Relaxed surfaces of TiTaCu (P4/nmm)

Miller indices refer to the conventional cell with roughly a = 3.2 Å, c = 9.1 Å. A slab's termination, or an adsorbate's site, needn't be the most stable one. Unless it was free, the lattice is the bulk crystal's, which may come from another functional.

A (110) slab (8 Cu, 8 Ta and 8 Ti atoms), relaxed in RPBE:
24
Lattice="4.6031 0 0 0 9.1644 0 0 0 21.8047" pbc="T T F"
Cu 2.302 0.688 7.543
Ti 0 2.097 7.522
Ta 2.302 3.817 7.518
Ta 0 5.347 7.518
Ti 2.302 7.067 7.522
Cu 0 8.477 7.543
Ti 2.302 2.106 9.73
Ti 0 7.059 9.73
Cu 0 0.678 9.767
Ta 0 3.745 9.751
Ta 2.302 5.42 9.751
Cu 2.302 8.486 9.767
Cu 2.302 0.678 12.038
Cu 0 8.486 12.038
Ti 0 2.106 12.075
Ta 2.302 3.745 12.054
Ta 0 5.42 12.054
Ti 2.302 7.059 12.075
Cu 0 0.688 14.262
Ti 2.302 2.097 14.283
Ta 0 3.817 14.287
Ta 2.302 5.347 14.287
Ti 0 7.067 14.283
Cu 2.302 8.477 14.262

A (110) slab with H added as an adsorbate (16 Cu, 1 H, 16 Ta and 16 Ti atoms), relaxed in RPBE with the first 24 atoms held:
49
Lattice="-9.2063 0 0 -4.6031 -9.1644 0 0 0 21.8047" pbc="T T F"
Cu -11.508 -8.477 6.293
Cu -6.905 -8.477 6.293
Ti -9.206 -7.067 6.272
Ti -4.603 -7.067 6.272
Ta -11.508 -5.347 6.268
Ta -6.905 -5.347 6.268
Ta -9.206 -3.817 6.268
Ta -4.603 -3.817 6.268
Ti -6.905 -2.097 6.272
Ti -2.302 -2.097 6.272
Cu -9.206 -0.688 6.293
Cu -4.603 -0.688 6.293
Cu -9.206 -8.486 8.517
Cu -4.603 -8.486 8.517
Ti -11.508 -7.059 8.48
Ti -6.905 -7.059 8.48
Ta -9.206 -5.42 8.501
Ta -4.603 -5.42 8.501
Ta -6.905 -3.745 8.501
Ta -2.302 -3.745 8.501
Ti -9.206 -2.106 8.48
Ti -4.603 -2.106 8.48
Cu -6.905 -0.678 8.517
Cu -2.302 -0.678 8.517
Cu -11.51 -8.481 10.8
Cu -6.907 -8.495 10.788
Ti -9.208 -7.061 10.823
Ti -4.6 -7.067 10.818
Ta -11.505 -5.416 10.809
Ta -6.911 -5.424 10.797
Ta -4.603 -3.75 10.8
Ta -9.213 -3.744 10.806
Ti -6.905 -2.107 10.828
Ti -2.304 -2.104 10.817
Cu -9.209 -0.685 10.793
Cu -4.606 -0.678 10.79
Cu -9.196 -8.478 13.013
Cu -4.582 -8.481 13.006
Ti -6.893 -7.095 13.028
Ta -9.154 -5.361 13.033
Ta -4.614 -5.373 13.02
Ta -6.913 -3.805 13.034
Ti -9.202 -2.106 13.045
Ti -4.585 -2.096 13.024
Cu -6.887 -0.684 13.009
Cu -2.284 -0.712 13.016
Ti -11.488 -7.034 13.062
Ta -2.302 -3.856 13.084
H -2.944 -5.456 14.183

A (110) slab with H added as an adsorbate (16 Cu, 1 H, 16 Ta and 16 Ti atoms), relaxed in RPBE with the first 24 atoms held:
49
Lattice="-9.2063 0 0 -4.6031 -9.1644 0 0 0 21.8047" pbc="T T F"
Cu -11.508 -8.477 6.293
Cu -6.905 -8.477 6.293
Ti -9.206 -7.067 6.272
Ti -4.603 -7.067 6.272
Ta -11.508 -5.347 6.268
Ta -6.905 -5.347 6.268
Ta -9.206 -3.817 6.268
Ta -4.603 -3.817 6.268
Ti -6.905 -2.097 6.272
Ti -2.302 -2.097 6.272
Cu -9.206 -0.688 6.293
Cu -4.603 -0.688 6.293
Cu -9.206 -8.486 8.517
Cu -4.603 -8.486 8.517
Ti -11.508 -7.059 8.48
Ti -6.905 -7.059 8.48
Ta -9.206 -5.42 8.501
Ta -4.603 -5.42 8.501
Ta -6.905 -3.745 8.501
Ta -2.302 -3.745 8.501
Ti -9.206 -2.106 8.48
Ti -4.603 -2.106 8.48
Cu -6.905 -0.678 8.517
Cu -2.302 -0.678 8.517
Cu -11.508 -8.495 10.773
Cu -6.905 -8.483 10.799
Ti -9.209 -7.057 10.824
Ti -4.6 -7.057 10.824
Ta -11.508 -5.414 10.801
Ta -6.905 -5.421 10.798
Ta -9.209 -3.748 10.811
Ta -4.6 -3.748 10.811
Ti -6.905 -2.118 10.838
Ti -2.302 -2.088 10.796
Cu -9.203 -0.68 10.792
Cu -4.606 -0.68 10.792
Cu -9.202 -8.478 13.01
Cu -4.608 -8.478 13.01
Ti -11.508 -7.087 13.012
Ti -6.905 -7.055 13.043
Ta -9.21 -5.368 13.044
Ta -4.599 -5.368 13.044
Ta -6.905 -3.847 13.05
Ti -9.212 -2.096 13.038
Ti -4.597 -2.096 13.038
Cu -6.905 -0.692 13.012
Cu -2.302 -0.705 13.007
Ta -2.302 -3.805 13.054
H -11.508 -5.457 14.176

A (110) slab with H added as an adsorbate (16 Cu, 1 H, 16 Ta and 16 Ti atoms), relaxed in RPBE with the first 24 atoms held:
49
Lattice="-9.2063 0 0 -4.6031 -9.1644 0 0 0 21.8047" pbc="T T F"
Cu -11.508 -8.477 6.293
Cu -6.905 -8.477 6.293
Ti -9.206 -7.067 6.272
Ti -4.603 -7.067 6.272
Ta -11.508 -5.347 6.268
Ta -6.905 -5.347 6.268
Ta -9.206 -3.817 6.268
Ta -4.603 -3.817 6.268
Ti -6.905 -2.097 6.272
Ti -2.302 -2.097 6.272
Cu -9.206 -0.688 6.293
Cu -4.603 -0.688 6.293
Cu -9.206 -8.486 8.517
Cu -4.603 -8.486 8.517
Ti -11.508 -7.059 8.48
Ti -6.905 -7.059 8.48
Ta -9.206 -5.42 8.501
Ta -4.603 -5.42 8.501
Ta -6.905 -3.745 8.501
Ta -2.302 -3.745 8.501
Ti -9.206 -2.106 8.48
Ti -4.603 -2.106 8.48
Cu -6.905 -0.678 8.517
Cu -2.302 -0.678 8.517
Cu -11.509 -8.485 10.79
Cu -6.905 -8.488 10.789
Ti -9.209 -7.058 10.824
Ti -4.605 -7.063 10.817
Ta -11.51 -5.417 10.811
Ta -6.906 -5.42 10.801
Ta -9.205 -3.745 10.801
Ta -4.601 -3.747 10.811
Ti -6.902 -2.107 10.824
Ti -2.3 -2.101 10.817
Cu -9.206 -0.677 10.789
Cu -4.602 -0.679 10.79
Cu -9.207 -8.483 13.009
Cu -4.601 -8.464 13.016
Ti -11.501 -7.066 13.03
Ti -6.906 -7.086 13.034
Ta -9.174 -5.363 13.034
Ta -6.937 -3.802 13.034
Ti -9.205 -2.079 13.034
Ti -4.61 -2.098 13.03
Cu -6.904 -0.681 13.009
Cu -2.304 -0.701 13.016
Ta -4.61 -5.331 13.077
Ta -2.295 -3.834 13.077
H -3.452 -4.582 14.461

A (110) slab with OH added as an adsorbate (16 Cu, 1 H, 1 O, 16 Ta and 16 Ti atoms), relaxed in RPBE with the first 24 atoms held:
50
Lattice="-9.2063 0 0 -4.6031 -9.1644 0 0 0 21.8047" pbc="T T F"
Cu -11.508 -8.477 6.293
Cu -6.905 -8.477 6.293
Ti -9.206 -7.067 6.272
Ti -4.603 -7.067 6.272
Ta -11.508 -5.347 6.268
Ta -6.905 -5.347 6.268
Ta -9.206 -3.817 6.268
Ta -4.603 -3.817 6.268
Ti -6.905 -2.097 6.272
Ti -2.302 -2.097 6.272
Cu -9.206 -0.688 6.293
Cu -4.603 -0.688 6.293
Cu -9.206 -8.486 8.517
Cu -4.603 -8.486 8.517
Ti -11.508 -7.059 8.48
Ti -6.905 -7.059 8.48
Ta -9.206 -5.42 8.501
Ta -4.603 -5.42 8.501
Ta -6.905 -3.745 8.501
Ta -2.302 -3.745 8.501
Ti -9.206 -2.106 8.48
Ti -4.603 -2.106 8.48
Cu -6.905 -0.678 8.517
Cu -2.302 -0.678 8.517
Cu -11.503 -8.483 10.792
Cu -6.904 -8.494 10.791
Ti -9.204 -7.069 10.826
Ti -4.604 -7.059 10.82
Ta -11.506 -5.42 10.836
Ta -6.901 -5.423 10.807
Ta -9.198 -3.746 10.79
Ta -4.595 -3.748 10.805
Ti -6.902 -2.098 10.818
Ti -2.296 -2.102 10.819
Cu -9.204 -0.673 10.785
Cu -4.601 -0.686 10.778
Cu -9.21 -8.504 12.989
Cu -4.612 -8.48 13.015
Ti -6.915 -7.088 13.032
Ta -9.138 -5.355 13.028
Ta -4.67 -5.358 13.012
Ta -6.89 -3.779 13.043
Ti -9.223 -2.106 13.007
Ti -4.61 -2.098 13.039
Cu -6.925 -0.687 13.009
Cu -2.316 -0.715 13.019
Ti -11.524 -7.108 13.076
Ta -2.314 -3.811 13.086
O -10.906 -5.612 14.411
H -10.847 -5.633 15.382

A (110) slab with OH added as an adsorbate (16 Cu, 1 H, 1 O, 16 Ta and 16 Ti atoms), relaxed in RPBE with the first 24 atoms held:
50
Lattice="-9.2063 0 0 -4.6031 -9.1644 0 0 0 21.8047" pbc="T T F"
Cu -11.508 -8.477 6.293
Cu -6.905 -8.477 6.293
Ti -9.206 -7.067 6.272
Ti -4.603 -7.067 6.272
Ta -11.508 -5.347 6.268
Ta -6.905 -5.347 6.268
Ta -9.206 -3.817 6.268
Ta -4.603 -3.817 6.268
Ti -6.905 -2.097 6.272
Ti -2.302 -2.097 6.272
Cu -9.206 -0.688 6.293
Cu -4.603 -0.688 6.293
Cu -9.206 -8.486 8.517
Cu -4.603 -8.486 8.517
Ti -11.508 -7.059 8.48
Ti -6.905 -7.059 8.48
Ta -9.206 -5.42 8.501
Ta -4.603 -5.42 8.501
Ta -6.905 -3.745 8.501
Ta -2.302 -3.745 8.501
Ti -9.206 -2.106 8.48
Ti -4.603 -2.106 8.48
Cu -6.905 -0.678 8.517
Cu -2.302 -0.678 8.517
Cu -11.508 -8.498 10.762
Cu -6.905 -8.48 10.804
Ti -9.203 -7.061 10.828
Ti -4.607 -7.061 10.828
Ta -11.508 -5.422 10.824
Ta -6.905 -5.421 10.813
Ta -9.207 -3.752 10.808
Ta -4.602 -3.752 10.808
Ti -6.905 -2.117 10.833
Ti -2.302 -2.08 10.791
Cu -9.2 -0.678 10.789
Cu -4.61 -0.678 10.789
Cu -9.195 -8.485 13.014
Cu -4.614 -8.485 13.014
Ti -11.508 -7.179 13.034
Ta -9.193 -5.365 13.031
Ta -4.616 -5.365 13.031
Ta -2.302 -3.743 13.049
Ti -9.203 -2.107 13.027
Ti -4.607 -2.107 13.027
Cu -6.905 -0.704 13.011
Cu -2.302 -0.711 12.999
Ti -6.905 -7.036 13.056
Ta -6.905 -3.839 13.075
O -11.508 -5.569 14.362
H -11.508 -5.568 15.336
